Relaxed surfaces of Cs2NiO4 (Pnma)

Miller indices refer to the conventional cell with roughly a = 8.4 Å, b = 6.3 Å, c = 11.1 Å. A slab's termination, or an adsorbate's site, needn't be the most stable one. Unless it was free, the lattice is the bulk crystal's, which may come from another functional.

A (112) slab (24 Cs, 12 Ni and 48 O atoms), relaxed in r2SCAN+U with the first 32 atoms held:
84
Lattice="10.4846 0 0 -2.9864 14.91 0 0 0 27.3299" pbc="T T F"
O 1.772 9.849 11.637
O 6.466 1.444 11.716
O 1.032 13.465 11.902
O 5.727 5.061 11.981
O 2.274 0.677 12.076
O 3.099 5.722 12.218
Ni 7.792 0.703 12.379
O 9.094 1.74 12.352
Cs 6.954 7.919 12.821
Ni 4.424 5.13 13.016
O 9.391 5.434 13.015
Cs -0.659 10.851 13.103
Cs 1.04 3.292 13.216
Cs 3.586 12.166 13.295
O 6.76 11.246 13.373
O 4.106 3.598 13.585
O -0.357 7.925 13.744
O 7.474 0.277 13.956
Cs -2.823 14.267 14.034
Cs 2.709 8.231 14.113
Cs 4.408 0.672 14.227
O 4.843 6.089 14.314
Ni -0.675 6.393 14.313
Cs 7.28 3.604 14.508
O 5.139 9.782 14.978
Ni 6.441 10.819 14.951
O 0.65 5.801 15.112
O 8.507 6.461 15.349
O 1.475 10.846 15.254
O -0.269 12.967 15.428
O 7.767 10.078 15.614
O 1.977 1.674 15.693
O -0.939 8.478 8.419
O 3.006 4.672 8.496
O 7.765 1.677 8.56
O 6.583 2.176 8.672
O 6.859 9.148 8.69
Ni 1.465 4.26 8.762
Cs 0.251 11.097 9.169
Cs 4.872 6.887 9.345
O 2.669 8.894 9.324
Ni 8.214 8.516 9.386
Cs 3.002 14.198 9.508
O 0.043 14.661 9.659
Cs -0.032 0.775 9.77
O 0.532 3.725 9.991
O 7.897 7.009 10.036
O 3.356 11.409 10.13
Cs 4.088 2.7 10.481
Cs 8.117 4.128 10.548
Cs 6.398 11.499 10.467
Ni 3.093 9.833 10.614
O -1.849 9.504 10.69
Cs 0.567 7.073 10.791
O -1.618 13.185 11.192
Ni -0.293 14.203 11.228
O 4.417 9.252 11.431
O 5.234 14.242 11.514
O 6.013 12.191 15.816
O 9.816 2.271 15.899
Ni 1.056 12.23 16.102
O 2.381 13.247 16.138
Cs 3.182 4.45 16.539
O 5.598 2.019 16.64
Ni 0.656 1.69 16.715
Cs 6.116 7.395 16.783
Cs -0.34 8.823 16.849
Cs 7.836 0.023 16.863
O 0.393 0.114 17.199
O 6.337 4.513 17.294
O 3.217 7.798 17.338
Cs 3.781 10.748 17.56
O 0.72 11.771 17.67
Cs -2.239 12.235 17.822
Ni 6.019 3.007 17.944
O 1.08 2.629 18.006
Cs 9.362 4.636 17.985
Cs 3.498 0.425 18.161
O 7.374 2.375 18.64
Ni 2.284 7.263 18.568
O 7.65 9.346 18.658
O 0.742 6.851 18.834
O 6.468 9.846 18.769
O 4.687 3.044 18.911

A (101) slab (16 Cs, 8 Ni and 32 O atoms), relaxed in r2SCAN+U with the first 22 atoms held:
56
Lattice="6.2696 0 0 0 13.8534 0 0 0 29.7417" pbc="T T F"
Cs 1.567 2.609 12.467
Cs 4.702 9.692 12.672
O 1.567 13.382 12.882
Cs 4.702 13.836 12.907
Ni 1.567 11.807 13.428
O 1.567 5.374 13.706
Cs 4.702 5.279 14.15
O 0.213 11.584 14.369
O 2.922 11.584 14.369
O 3.347 2.269 14.871
O 6.057 2.269 14.871
Cs 1.567 8.575 15.09
O 4.702 8.479 15.534
Ni 4.702 2.047 15.813
Cs 1.567 0.018 16.333
O 4.702 0.471 16.359
Cs 1.567 4.161 16.568
Cs 4.702 11.244 16.773
O 3.348 6.569 16.875
O 6.057 6.569 16.875
Ni 4.702 7.536 16.909
O 4.702 3.13 17.067
O 3.067 10.966 8.392
Cs 1.543 3.433 8.6
O 4.676 3.5 8.859
Ni 4.389 10.589 9.274
O 4.681 8.985 9.588
Cs 1.447 8.898 9.916
Cs 1.516 12.987 9.85
O 3.289 1.538 10.139
O 6.074 1.551 10.144
Ni 4.677 2.461 10.17
Cs 4.663 6.142 10.218
O 5.08 11.671 10.296
O 1.541 5.454 10.865
O 4.671 3.365 11.568
O 1.584 10.727 12.169
Ni 1.547 6.302 12.318
O 2.885 7.297 12.339
O 0.185 7.268 12.362
O 1.568 10.36 17.692
O 4.702 8.625 18.368
O 1.565 2.054 18.687
O 0.187 12.255 19.039
O 2.948 12.255 19.039
Ni 1.568 11.323 19.05
Cs 1.568 7.607 19.183
Cs 4.703 0.914 19.402
O 1.566 4.638 19.473
Cs 4.702 4.849 19.541
O 4.702 8.016 19.553
Ni 1.566 3.045 20.032
O 1.568 10.36 20.413
O 0.177 2.815 20.891
O 2.958 2.814 20.889
Cs 4.702 10.771 20.963

A (201) slab (24 Cs, 12 Ni and 48 O atoms), relaxed in r2SCAN+U with the first 34 atoms held:
84
Lattice="6.2696 0 0 0 23.5757 0 0 0 28.1099" pbc="T T F"
Ni 4.702 1.625 11.853
O 4.702 23.535 11.93
O 4.702 17.365 12.116
O 1.567 19.497 12.068
Ni 1.567 11.661 12.331
O 1.567 13.326 12.254
Cs 4.702 13.754 12.407
Cs 1.567 16.398 12.73
Cs 1.567 8.09 13.01
Cs 1.567 3.439 13.177
O 0.213 11.18 13.172
O 2.922 11.18 13.172
O 4.702 2.309 13.363
O 4.702 7.872 13.408
Ni 1.567 19.992 13.65
O 0.213 20.91 13.957
O 2.922 20.91 13.957
O 3.348 5.661 14.153
O 6.057 5.661 14.153
Ni 4.702 6.579 14.46
O 1.567 0.687 14.747
O 1.567 18.699 14.702
O 3.347 15.391 14.939
O 6.057 15.391 14.939
Cs 4.702 23.133 14.933
Cs 4.702 18.481 15.1
Cs 4.702 10.173 15.38
Cs 1.567 12.817 15.703
Ni 4.702 14.911 15.779
O 4.702 13.245 15.856
O 4.702 7.075 16.042
O 1.567 9.206 15.994
O 1.567 3.036 16.18
Ni 1.567 1.37 16.257
O 1.567 0.113 8.212
Cs 1.567 3.113 8.346
Cs 4.702 0.014 8.467
Ni 1.567 22.089 8.641
O 0.164 21.396 9.12
O 2.971 21.396 9.12
Cs 1.567 18.432 9.207
Cs 1.567 13.58 9.278
O 4.702 18.163 9.526
O 4.702 2.871 9.64
O 4.702 12.725 9.596
Ni 1.567 6.763 9.908
O 0.138 7.536 9.913
O 2.997 7.536 9.913
O 3.319 15.955 10.262
O 6.086 15.955 10.262
O 3.6 2.392 10.382
O 5.804 2.392 10.382
O 1.567 5.181 10.417
Ni 4.702 16.835 10.529
Cs 4.702 10.059 10.652
O 1.567 10.972 10.826
Cs 4.702 5.492 11.199
Cs 4.702 20.381 11.418
Cs 1.567 22.995 11.925
Cs 4.702 3.576 16.185
Cs 1.567 6.189 16.692
Cs 1.567 21.079 16.91
O 4.702 15.599 17.284
Cs 1.567 16.513 17.458
Ni 1.567 9.736 17.581
O 0.465 0.604 17.729
O 2.67 0.604 17.729
O 4.702 21.391 17.692
O 0.184 10.616 17.848
O 2.951 10.616 17.848
O 3.272 19.037 18.199
O 6.132 19.037 18.199
Ni 4.702 19.81 18.202
O 1.567 0.124 18.47
O 1.567 13.846 18.514
O 1.567 8.408 18.583
Cs 4.702 12.991 18.832
Cs 4.702 8.138 18.902
O 3.299 5.173 18.989
O 6.105 5.173 18.989
Ni 4.702 4.481 19.469
Cs 1.567 2.979 19.644
Cs 4.702 23.458 19.765
O 4.702 2.881 19.899

A (101) slab (48 Cs, 24 Ni and 96 O atoms), relaxed in r2SCAN+U with the first 66 atoms held:
168
Lattice="13.8534 0 0 0 18.8088 0 0 0 30.3912" pbc="T T F"
O 3.381 1.567 12.769
O 3.381 7.837 12.769
O 3.381 14.107 12.769
Ni 10.803 1.567 13.048
Ni 10.803 7.837 13.048
Ni 10.803 14.107 13.048
O 9.227 1.567 13.594
Cs 8.774 4.702 13.569
O 9.227 7.837 13.594
Cs 8.774 10.972 13.569
O 9.227 14.107 13.594
Cs 8.774 17.241 13.569
Cs 12.917 4.702 13.803
Cs 12.917 10.972 13.803
Cs 12.917 17.241 13.803
Cs 6.147 1.567 14.008
Cs 6.147 7.837 14.008
Cs 6.147 14.107 14.008
O 1.472 0.213 14.11
Ni 2.439 1.567 14.144
O 1.472 2.922 14.11
O 1.472 6.482 14.11
Ni 2.439 7.837 14.144
O 1.472 9.192 14.11
O 1.472 12.752 14.11
Ni 2.439 14.107 14.144
O 1.472 15.461 14.11
O 11.886 1.567 14.302
O 11.886 7.837 14.302
O 11.886 14.107 14.302
O 5.393 4.702 14.871
O 5.393 10.972 14.871
O 5.393 17.241 14.871
O 3.362 1.567 15.52
O 3.362 7.837 15.52
O 3.362 14.107 15.52
O 10.723 4.702 16.089
O 10.723 10.972 16.089
O 10.723 17.241 16.089
Ni 6.317 4.702 16.247
Ni 6.317 10.972 16.247
Ni 6.317 17.241 16.247
O 7.284 3.347 16.281
O 7.284 6.057 16.281
O 7.284 9.617 16.281
O 7.284 12.326 16.281
O 7.284 15.887 16.281
O 7.284 18.596 16.281
Cs 2.609 4.702 16.383
Cs 2.609 10.972 16.383
Cs 2.609 17.241 16.383
Cs 9.692 1.567 16.588
Cs 9.692 7.837 16.588
Cs 9.692 14.107 16.588
Cs 13.836 1.567 16.823
O 13.382 4.702 16.798
Cs 13.836 7.837 16.823
O 13.382 10.972 16.798
Cs 13.836 14.107 16.823
O 13.382 17.241 16.798
Ni 11.807 4.702 17.344
Ni 11.807 10.972 17.344
Ni 11.807 17.241 17.344
O 5.374 4.702 17.622
O 5.374 10.972 17.622
O 5.374 17.241 17.622
O 0.205 4.519 8.342
O 5.728 4.704 9.321
O 5.62 10.953 9.339
O 5.668 17.258 9.351
Cs 11.435 4.425 9.548
Cs 11.205 17.59 9.526
Cs 4.419 1.587 9.69
Ni 1.176 4.611 9.667
Cs 4.391 7.762 9.692
Cs 11.203 11.377 9.685
O 2.063 12.433 9.705
Cs 4.406 14.113 9.728
O 2.127 5.969 9.755
O 2.184 9.585 9.765
O 2.102 15.848 9.831
O 2.104 18.694 9.828
O 2.126 3.268 9.89
Ni 1.339 10.98 9.873
Ni 1.308 17.271 9.934
O 8.279 10.98 10.137
O 8.347 4.675 10.232
Cs 8.421 7.811 10.225
O 8.33 17.288 10.162
O 11.347 14.826 10.386
Cs 8.553 1.609 10.479
O 11.398 8.261 10.545
Cs 8.453 14.101 10.457
Ni 6.72 4.685 10.628
Ni 6.671 10.951 10.6
Ni 6.716 17.285 10.613
O 13.789 10.936 10.75
O 13.722 17.292 10.755
O 11.275 6.941 10.873
O 0.151 4.657 11.01
Cs 0.423 7.798 11.353
Cs 0.286 14.1 11.415
Cs 0.266 1.561 11.464
O 6.409 9.584 11.53
O 6.439 18.648 11.544
O 6.417 3.326 11.557
O 6.427 6.036 11.57
O 6.379 12.287 11.567
O 11.062 15.258 11.617
O 6.446 15.952 11.59
O 10.925 9.006 11.717
O 10.97 0.23 12.048
O 10.977 2.913 12.06
O 10.961 12.68 12.14
Cs 3.494 4.688 12.33
Cs 3.593 10.964 12.399
Cs 3.613 17.248 12.41
Cs 5.143 7.83 17.981
Cs 5.163 14.114 17.993
Cs 5.262 1.581 18.062
O 11.633 3.357 18.331
O 11.639 6.039 18.344
O 11.648 12.399 18.251
O 11.685 16.073 18.675
O 2.329 0.234 18.822
O 2.339 2.944 18.834
O 2.316 6.43 18.847
O 2.31 9.127 18.801
O 11.547 9.82 18.775
O 2.377 12.792 18.824
Cs 8.49 4.709 18.927
O 2.347 15.494 18.861
Cs 8.47 10.978 18.976
Cs 8.332 17.28 19.038
O 8.605 1.612 19.381
O 11.334 18.137 19.519
O 8.887 7.787 19.636
O 8.821 14.143 19.641
Ni 2.036 1.585 19.764
Ni 2.04 7.794 19.778
Ni 2.085 14.128 19.791
O 11.211 16.817 19.846
Cs 0.203 4.661 19.912
Cs 0.303 10.977 19.935
O 11.262 10.253 20.006
O 0.409 1.594 20.16
O 0.427 7.79 20.229
Cs 0.335 17.268 20.167
O 0.477 14.099 20.254
O 6.63 3.001 20.501
Ni 7.448 7.807 20.457
Ni 7.417 14.099 20.519
O 6.629 0.301 20.637
O 6.653 6.384 20.563
O 6.654 9.231 20.56
O 6.572 15.493 20.626
Ni 7.58 1.658 20.724
Cs 4.337 4.683 20.701
Cs 4.35 10.965 20.663
O 6.693 12.646 20.686
Cs 11.406 13.7 20.706
Cs 4.365 17.316 20.699
Cs 11.174 1.845 20.843
Cs 11.405 7.489 20.865
O 3.089 7.821 21.04
O 3.028 1.566 21.07
O 3.136 14.125 21.052
O 8.551 1.75 22.049

A (210) slab (24 Cs, 12 Ni and 48 O atoms), relaxed in r2SCAN+U with the first 34 atoms held:
84
Lattice="11.0136 0 0 0 15.0947 0 0 0 26.8721" pbc="T T F"
Ni 10.11 2.157 11.457
Ni 6.411 9.705 11.457
O 9.362 3.624 11.701
O 4.502 5.781 11.68
O 7.159 11.172 11.701
O 1.004 13.328 11.681
Cs 6.532 1.802 11.988
Cs 9.988 9.349 11.988
Cs 1.025 5.216 12.524
Cs 4.482 12.763 12.524
O 10.009 1.236 12.831
O 3.855 3.393 12.81
O 6.511 8.784 12.831
O 1.652 10.94 12.81
Ni 4.603 4.86 13.055
Ni 0.904 12.408 13.055
Cs 2.126 0.965 13.235
Cs 3.38 8.513 13.235
O 6.187 4.57 13.488
O 10.334 12.117 13.488
O 9.362 6.582 13.683
O 7.159 14.129 13.683
O 3.855 5.644 14.319
O 1.652 13.191 14.319
O 4.827 0.109 14.514
O 0.68 7.656 14.514
Cs 8.887 3.713 14.767
Cs 7.633 11.26 14.767
Ni 10.11 7.365 14.947
Ni 6.411 14.913 14.947
O 7.159 1.285 15.192
O 1.004 3.442 15.171
O 9.362 8.833 15.192
O 4.502 10.989 15.171
O 4.114 0.713 8.265
O 1.394 8.26 8.265
Cs 10.206 4.198 8.802
Cs 6.314 11.745 8.802
Cs 1.181 0.072 9.1
Cs 4.326 7.619 9.1
O 1.709 5.712 9.28
O 3.798 13.259 9.279
Ni 0.985 7.22 9.501
Ni 4.522 14.767 9.501
Cs 3.266 3.194 9.791
O 10.378 6.922 9.827
Cs 2.24 10.741 9.791
O 6.142 14.469 9.827
O 9.401 1.415 10.127
O 7.12 8.963 10.127
O 5.134 5.253 10.602
O 0.373 12.8 10.602
O 3.786 0.368 10.849
O 1.721 7.916 10.849
O 0.656 2.505 10.863
O 4.851 10.053 10.863
Cs 7.818 6.245 11.413
Cs 8.703 13.792 11.413
Cs 6.432 7.058 15.413
Cs 10.088 14.608 15.417
Cs 4.446 2.864 16.013
Cs 1.059 10.41 16.014
O 1.726 1.027 16.098
O 3.782 8.574 16.097
O 9.99 6.47 16.326
O 6.531 14.019 16.327
Ni 0.947 2.449 16.519
Ni 4.56 9.996 16.518
O 10.368 2.109 16.866
Cs 2.101 6.048 16.863
O 6.152 9.655 16.864
Cs 3.405 13.594 16.863
O 7.029 3.666 17.414
O 9.491 11.204 17.422
O 4.916 5.39 17.64
O 0.588 12.933 17.643
O 1.784 3.188 17.725
O 3.724 10.735 17.725
Ni 6.421 5.003 18.147
Ni 10.095 12.547 18.145
Cs 8.048 1.119 18.333
Cs 8.468 8.659 18.339
O 7.332 6.015 19.01
O 9.178 13.568 18.992
